Relaxed structures: Fm-3m ZrO2(110) on F-43m AlSb(110)

3 cells of ZrO2(110) on 2 of AlSb(110), with [1-1-2] along [001]; the film is strained by −0.9% and −0.9% in the plane and +0.9% along its normal. The learned potential PET-MAD placed the film on the substrate, for up to three pairs of terminations. DFT then relaxed up to 6 Å on each side of the interface, with the rest of the substrate held and the rest of the film rigid, and the same atoms of each slab alone.

The interface (22 Al, 66 O, 22 Sb and 33 Zr atoms), relaxed in r2SCAN+rVV10:
143
Lattice="0 6.1652 0 -8.7189 0 0 0 0 56" pbc="T T F"
Sb -6.543 1.735 6.581
Sb -2.184 1.735 6.581
Al -4.366 0.486 7.391
Al -0.007 0.486 7.391
Al -6.537 3.056 8.909
Al -2.177 3.056 8.909
Sb -8.717 4.606 9.047
Sb -4.357 4.606 9.047
Al -4.36 0.02 11.207
Al -0.001 0.02 11.207
Sb -6.538 1.57 11.162
Sb -2.178 1.57 11.162
Al -6.539 3.083 13.364
Al -2.18 3.083 13.364
Sb -4.359 4.624 13.364
Sb 0 4.624 13.364
Al -4.359 0 15.544
Al 0 0 15.544
Sb -6.539 1.541 15.544
Sb -2.18 1.541 15.544
Al -6.539 3.083 17.723
Al -2.18 3.083 17.723
Sb -4.359 4.624 17.723
Sb 0 4.624 17.723
Al -4.359 0 19.903
Al 0 0 19.903
Sb -6.539 1.541 19.903
Sb -2.18 1.541 19.903
Al -6.539 3.083 22.083
Al -2.18 3.083 22.083
Sb -4.359 4.624 22.083
Sb 0 4.624 22.083
Al -4.362 0.025 24.232
Sb -2.153 1.521 24.246
Sb -6.551 1.552 24.264
Al -8.702 6.136 24.297
Sb -4.324 4.59 26.348
Al -6.541 3.112 26.431
Al -2.14 3.087 26.39
Sb -8.711 4.657 26.548
Al -4.297 0.043 28.415
Sb -6.496 1.501 28.548
Al -0.131 0.159 28.691
Sb -2.172 1.798 28.69
O -4.191 5.354 29.956
O -0.553 5.571 30.283
Zr -2.768 6.008 31.047
Zr -5.926 2.241 31.33
O -3.943 1.697 31.435
O -8.071 2.006 31.37
Zr -0.048 3.957 31.422
O -6.566 4.15 31.361
O -2.138 4.068 31.555
O -1.944 0.878 32.835
O -6.383 0.946 32.944
Zr -2.931 2.79 32.91
O -3.871 5.43 32.92
O -8.178 5.17 33.025
Zr -8.615 1.059 33.139
O -0.712 3.003 33.245
O -5.03 3.125 33.203
Zr -5.868 5.04 33.152
O -3.61 1.876 34.823
O -6.663 4.049 34.85
O -2.335 4.022 34.819
Zr -2.974 6.029 34.806
O -7.93 1.887 34.884
Zr -5.77 1.97 34.903
Zr -0.119 4.109 34.916
O -0.809 6.088 34.944
O -5.179 6.067 34.963
O -6.567 0.968 36.698
O -2.214 0.959 36.698
Zr -0.032 0.964 36.699
O -5.121 3.014 36.698
Zr -2.938 3.019 36.699
O -0.755 3.023 36.698
O -8.027 5.069 36.698
Zr -5.844 5.074 36.699
O -3.661 5.079 36.698
O -8.027 1.986 38.511
Zr -5.844 1.992 38.511
O -3.661 1.996 38.511
O -2.214 4.041 38.511
Zr -0.032 4.047 38.511
O -6.567 4.051 38.511
O -5.121 6.096 38.511
Zr -2.938 6.102 38.511
O -0.755 6.106 38.511
O -6.567 0.968 40.323
O -2.214 0.959 40.323
Zr -0.032 0.964 40.324
O -5.121 3.014 40.323
Zr -2.938 3.019 40.324
O -0.755 3.023 40.323
O -8.027 5.069 40.323
Zr -5.844 5.074 40.324
O -3.661 5.079 40.323
O -8.027 1.986 42.135
Zr -5.844 1.992 42.136
O -3.661 1.996 42.136
O -2.214 4.041 42.135
Zr -0.032 4.047 42.136
O -6.567 4.051 42.136
O -5.121 6.096 42.135
Zr -2.938 6.102 42.136
O -0.755 6.106 42.136
O -6.567 0.968 43.948
O -2.214 0.959 43.948
Zr -0.032 0.964 43.948
O -5.121 3.014 43.948
Zr -2.938 3.019 43.948
O -0.755 3.023 43.948
O -8.027 5.069 43.948
Zr -5.844 5.074 43.948
O -3.661 5.079 43.948
O -8.016 2.001 45.749
Zr -5.845 1.994 45.679
Zr -0.032 4.049 45.679
O -2.204 4.056 45.749
O -5.11 6.111 45.749
Zr -2.938 6.104 45.679
O -3.653 2.005 45.752
O -6.559 4.06 45.752
O -0.747 6.115 45.752
O -6.578 0.951 47.559
O -2.216 0.954 47.556
O -5.123 3.009 47.556
O -0.765 3.006 47.559
O -8.029 5.064 47.556
O -3.671 5.061 47.559
Zr -0.033 0.959 47.737
Zr -2.939 3.014 47.737
Zr -5.846 5.069 47.737
Zr -5.847 1.987 49.148
Zr -0.035 4.042 49.148
Zr -2.941 6.097 49.148
O -7.998 2.024 49.414
O -3.684 1.963 49.409
O -6.591 4.018 49.409
O -2.185 4.079 49.414
O -5.091 6.134 49.414
O -0.778 6.073 49.409

The strained slab of Fm-3m ZrO2(110) alone (66 O and 33 Zr atoms), relaxed in r2SCAN+rVV10:
99
Lattice="0 6.1652 0 -8.7189 0 0 0 0 32" pbc="T T F"
O -0.691 0.025 6.878
O -5.004 0.091 6.922
O -7.91 2.146 6.922
O -3.597 2.08 6.879
O -6.504 4.135 6.879
O -2.098 4.201 6.923
Zr -2.807 0.116 7.174
Zr -5.713 2.171 7.174
Zr -8.619 4.226 7.174
Zr -8.636 1.12 8.543
Zr -2.824 3.175 8.543
Zr -5.73 5.23 8.543
O -6.423 1.167 8.763
O -2.058 1.174 8.76
O -4.965 3.229 8.759
O -0.61 3.222 8.763
O -7.871 5.284 8.76
O -3.517 5.277 8.763
O -8.155 1.8 10.563
O -3.792 1.804 10.647
O -6.699 3.859 10.647
O -2.342 3.855 10.563
O -5.249 5.91 10.563
O -0.886 5.914 10.647
Zr -5.854 1.971 10.684
Zr -0.042 4.026 10.684
Zr -2.948 6.081 10.684
O -6.563 0.969 12.417
O -2.21 0.96 12.417
Zr -0.027 0.965 12.418
O -5.116 3.015 12.417
Zr -2.933 3.02 12.418
O -0.75 3.025 12.417
O -8.022 5.07 12.417
Zr -5.84 5.075 12.418
O -3.656 5.08 12.417
O -8.022 1.987 14.229
Zr -5.84 1.993 14.23
O -3.656 1.997 14.229
O -2.21 4.042 14.229
Zr -0.027 4.048 14.23
O -6.563 4.052 14.229
O -5.116 6.097 14.229
Zr -2.933 6.103 14.23
O -0.75 6.107 14.229
O -6.563 0.969 16.042
O -2.21 0.96 16.042
Zr -0.027 0.965 16.042
O -5.116 3.015 16.042
Zr -2.933 3.02 16.042
O -0.75 3.025 16.042
O -8.022 5.07 16.042
Zr -5.84 5.075 16.042
O -3.656 5.08 16.042
O -8.022 1.987 17.854
Zr -5.84 1.993 17.855
O -3.656 1.997 17.854
O -2.21 4.042 17.854
Zr -0.027 4.048 17.855
O -6.563 4.052 17.854
O -5.116 6.097 17.854
Zr -2.933 6.103 17.855
O -0.75 6.107 17.854
O -6.563 0.969 19.667
O -2.21 0.96 19.667
Zr -0.027 0.965 19.667
O -5.116 3.015 19.667
Zr -2.933 3.02 19.667
O -0.75 3.025 19.667
O -8.022 5.07 19.667
Zr -5.84 5.075 19.667
O -3.656 5.08 19.667
Zr -5.84 1.995 21.398
Zr -0.028 4.05 21.398
Zr -2.934 6.105 21.398
O -8.012 2.002 21.468
O -3.649 2.006 21.47
O -6.555 4.061 21.47
O -2.199 4.057 21.468
O -5.105 6.112 21.468
O -0.742 6.116 21.47
O -6.573 0.952 23.277
O -2.212 0.955 23.275
O -5.118 3.01 23.275
O -0.761 3.007 23.277
O -8.025 5.065 23.275
O -3.667 5.062 23.277
Zr -0.029 0.96 23.456
Zr -2.935 3.015 23.456
Zr -5.841 5.07 23.456
Zr -5.843 1.988 24.867
Zr -0.03 4.043 24.867
Zr -2.937 6.098 24.867
O -7.993 2.025 25.133
O -3.68 1.964 25.128
O -6.586 4.019 25.128
O -2.181 4.08 25.133
O -5.087 6.135 25.133
O -0.774 6.074 25.128
